Relaxed point defects in Y4MgCdGe4 (P4/mbm)

Each is one defect in a periodic cell, named by the atoms that it adds and removes. Nearby atoms may have rearranged, and its site needn't be the most stable one. Unless it was free, the lattice is the bulk crystal's, which may come from another functional.

One Y vacancy (Cd6Ge24Mg6Y23), relaxed in r2SCAN:
59
Lattice="7.2806 -7.2806 0 0 7.2806 8.4398 -7.2806 -7.2806 8.4398" pbc="T T T"
Y 4.949 -8.565 2.123
Y 2.355 -5.972 2.123
Y 6.044 -4.877 2.117
Y 1.297 -2.343 2.127
Ge 2.762 -8.159 4.216
Ge 4.522 -6.399 4.221
Ge 0.882 -4.521 4.226
Ge -0.881 -2.758 4.226
Ge 2.76 -0.88 4.214
Cd 3.65 -3.646 4.257
Cd -0.005 0.009 4.257
Y 1.291 -9.63 6.317
Y 2.331 -6.004 6.328
Y -1.3 -4.94 6.334
Y 1.297 -2.343 6.324
Y -2.364 -1.31 6.328
Y 4.956 -1.295 6.3
Y 2.346 1.316 6.3
Y -1.29 2.35 6.326
Ge 0.856 -11.844 8.413
Ge -0.923 -10.065 8.413
Ge -4.539 -8.179 8.435
Ge -2.752 -6.392 8.438
Ge 0.893 -4.537 8.442
Mg 3.643 -3.644 8.443
Ge -0.896 -2.748 8.442
Ge 2.749 -0.891 8.432
Mg -0.003 0.003 8.443
Ge -2.736 0.904 8.418
Ge 4.533 0.892 8.438
Ge 0.9 2.752 8.439
Ge -0.888 4.54 8.439
Ge 2.746 -8.175 8.481
Mg 0.029 -7.371 8.553
Mg -3.731 -3.611 8.553
Y -1.309 -4.949 10.545
Y -2.361 -8.594 10.554
Y -4.954 -6.001 10.554
Y 2.352 -6.019 10.556
Y 1.295 -2.345 10.555
Y -2.379 -1.288 10.556
Y -1.295 2.345 10.568
Cd 0.034 -7.358 12.46
Cd -3.718 -3.606 12.46
Ge -0.882 -10.054 12.636
Ge -2.763 -6.403 12.648
Ge -6.414 -4.523 12.636
Ge 0.875 -4.524 12.639
Ge -0.884 -2.765 12.639
Ge -4.525 -0.885 12.615
Cd 3.636 -3.648 12.652
Cd -0.008 -0.004 12.652
Ge -2.751 0.889 12.668
Y -1.301 -4.941 14.726
Y -5.984 -2.343 14.727
Y -2.348 -1.313 14.749
Y -4.953 1.292 14.749
Mg -0.007 -7.273 16.859
Mg -3.633 -3.647 16.859

One Mg vacancy (Cd6Ge24Mg5Y24), relaxed in r2SCAN:
59
Lattice="7.2806 -7.2806 0 0 7.2806 8.4398 -7.2806 -7.2806 8.4398" pbc="T T T"
Mg 3.64 -3.64 0
Y 2.334 -5.974 2.12
Y 6.007 -4.969 2.068
Y 1.275 -2.306 2.072
Cd 0.003 0.005 4.111
Ge 2.769 -8.155 4.206
Cd 0 -7.281 4.22
Ge 4.525 -6.394 4.204
Ge 0.874 -4.507 4.208
Cd -3.64 -3.64 4.22
Cd 3.642 -3.632 4.196
Ge 6.4 -2.765 4.219
Ge -0.886 -2.749 4.21
Ge 2.761 -0.882 4.219
Y 1.309 -9.621 6.311
Y 2.34 -5.981 6.306
Y -1.297 -4.936 6.317
Y 1.294 -2.338 6.307
Y -2.337 -1.287 6.306
Y 2.331 1.297 6.313
Y -1.302 2.341 6.309
Y -4.959 -6.002 6.366
Y 4.957 -1.285 6.36
Ge 0.918 -11.769 8.441
Ge -0.876 -10.016 8.44
Ge -4.483 -8.185 8.443
Ge 2.757 -8.176 8.438
Mg 0.004 -7.277 8.44
Ge -2.72 -6.39 8.44
Ge 0.898 -4.532 8.439
Mg 3.643 -3.651 8.44
Mg -3.643 -3.629 8.44
Ge -0.898 -2.748 8.441
Ge 2.72 -0.89 8.439
Mg -0.004 -0.003 8.44
Ge -2.757 0.895 8.441
Ge 4.483 0.905 8.437
Ge 0.876 2.736 8.439
Ge -0.918 4.488 8.439
Y -4.957 -5.996 10.519
Y 4.959 -1.279 10.514
Y 1.302 -9.621 10.571
Y -2.331 -8.578 10.567
Y 2.337 -5.994 10.574
Y -1.294 -4.943 10.572
Y 1.297 -2.344 10.562
Y -2.34 -1.3 10.573
Y -1.309 2.34 10.569
Ge -2.761 -6.398 12.66
Ge -6.4 -4.516 12.66
Ge 0.886 -4.531 12.67
Cd -3.642 -3.649 12.684
Ge -0.874 -2.774 12.671
Ge -4.525 -0.887 12.676
Ge -2.769 0.875 12.674
Cd -0.003 -7.286 12.768
Y -1.275 -4.974 14.808
Y -6.007 -2.311 14.811
Y -2.334 -1.306 14.76

One Cd vacancy (Cd5Ge24Mg6Y24), relaxed in r2SCAN:
59
Lattice="7.2806 -7.2806 0 0 7.2806 8.4398 -7.2806 -7.2806 8.4398" pbc="T T T"
Mg 3.638 -3.644 0.003
Mg -0.001 -0.004 0.014
Y 4.959 -8.563 2.146
Y 2.345 -5.974 2.132
Y 5.996 -4.96 2.142
Y 1.285 -2.32 2.146
Ge 2.749 -8.143 4.221
Ge 4.547 -6.424 4.219
Ge 0.857 -4.522 4.221
Cd -3.611 -3.626 4.22
Cd 3.64 -3.64 4.22
Ge -0.852 -2.721 4.221
Ge 2.734 -0.856 4.221
Ge 0.852 2.721 4.219
Y 1.302 -9.617 6.306
Y 2.343 -5.974 6.306
Y -1.3 -4.935 6.314
Y 1.284 -2.32 6.298
Y -2.325 -1.282 6.297
Y 4.936 -1.306 6.308
Y 2.322 1.282 6.293
Y -1.285 2.32 6.294
Ge 0.899 -11.815 8.436
Ge -0.89 -10.029 8.441
Ge -4.532 -8.182 8.439
Ge 2.748 -8.172 8.435
Mg 0 -7.281 8.44
Ge -2.748 -6.389 8.444
Ge 0.89 -4.532 8.439
Mg -3.64 -3.64 8.44
Mg 3.643 -3.636 8.436
Ge -0.899 -2.747 8.444
Ge 2.75 -0.897 8.445
Mg 0.001 0.004 8.426
Ge -2.749 0.901 8.44
Ge 4.531 0.897 8.435
Ge 0.896 2.75 8.445
Ge -0.896 4.53 8.435
Y 1.3 -9.626 10.565
Y -2.343 -8.587 10.574
Y -4.955 -5.999 10.582
Y 2.337 -5.982 10.567
Y -1.302 -4.944 10.573
Y 1.303 -2.343 10.566
Y -2.343 -1.296 10.562
Y -1.301 2.35 10.567
Ge -0.857 -10.04 12.658
Cd -0.003 -7.286 12.667
Ge -2.749 -6.418 12.659
Ge 0.887 -4.513 12.659
Cd -3.669 -3.655 12.659
Ge -0.887 -2.768 12.661
Ge -4.514 -0.88 12.659
Cd 0.003 0.005 12.652
Ge -2.767 0.88 12.661
Y -1.303 -4.938 14.754
Y -5.98 -2.35 14.752
Y -2.337 -1.298 14.752
Y -4.938 1.296 14.757

One Ge vacancy (Cd6Ge23Mg6Y24), relaxed in r2SCAN:
59
Lattice="7.2806 -7.2806 0 0 7.2806 8.4398 -7.2806 -7.2806 8.4398" pbc="T T T"
Y 4.935 -8.578 2.13
Y 2.343 -5.986 2.13
Y 5.974 -4.947 2.117
Y 1.298 -2.342 2.117
Ge 2.757 -8.164 4.237
Cd -0.026 -7.246 4.222
Ge 4.517 -6.404 4.218
Ge 0.892 -4.504 4.22
Cd -3.606 -3.666 4.222
Cd 3.634 -3.646 4.217
Ge 6.396 -2.769 4.214
Ge -0.863 -2.749 4.22
Ge 2.772 -0.869 4.203
Cd -0.005 -0.007 4.217
Ge 0.872 2.756 4.214
Y 1.305 -9.616 6.316
Y 2.347 -5.982 6.32
Y -1.3 -4.941 6.288
Y 1.298 -2.343 6.314
Y -2.342 -1.294 6.32
Y 4.923 -1.307 6.311
Y 2.334 1.283 6.311
Y -1.307 2.333 6.312
Ge 0.903 -11.811 8.436
Ge -0.891 -10.018 8.436
Ge -4.532 -8.172 8.36
Mg 0.005 -7.276 8.431
Ge -2.743 -6.384 8.44
Ge 0.899 -4.534 8.448
Mg -3.635 -3.636 8.431
Mg 3.641 -3.642 8.448
Ge -0.893 -2.742 8.448
Ge 2.745 -0.895 8.444
Mg -0.002 0.001 8.448
Ge -2.746 0.894 8.448
Ge 4.535 0.894 8.43
Ge 0.894 2.749 8.436
Mg 3.635 3.639 8.441
Ge -0.891 4.534 8.436
Mg -0.001 7.275 8.441
Ge 2.746 -8.175 8.516
Y 1.269 -9.652 10.575
Y -2.353 -8.581 10.554
Y -4.94 -5.993 10.554
Y 2.351 -5.962 10.585
Y -1.291 -4.931 10.571
Y 1.301 -2.339 10.575
Y -2.322 -1.289 10.585
Y -1.305 2.335 10.603
Cd 0.03 -7.302 12.661
Ge -2.74 -6.381 12.658
Ge 0.887 -4.512 12.665
Cd -3.661 -3.61 12.661
Ge -0.871 -2.753 12.665
Ge -2.886 0.755 12.663
Y -6.014 -2.374 14.741
Y -2.32 -1.286 14.737
Y -4.927 1.32 14.737
Y -1.294 -4.934 14.75
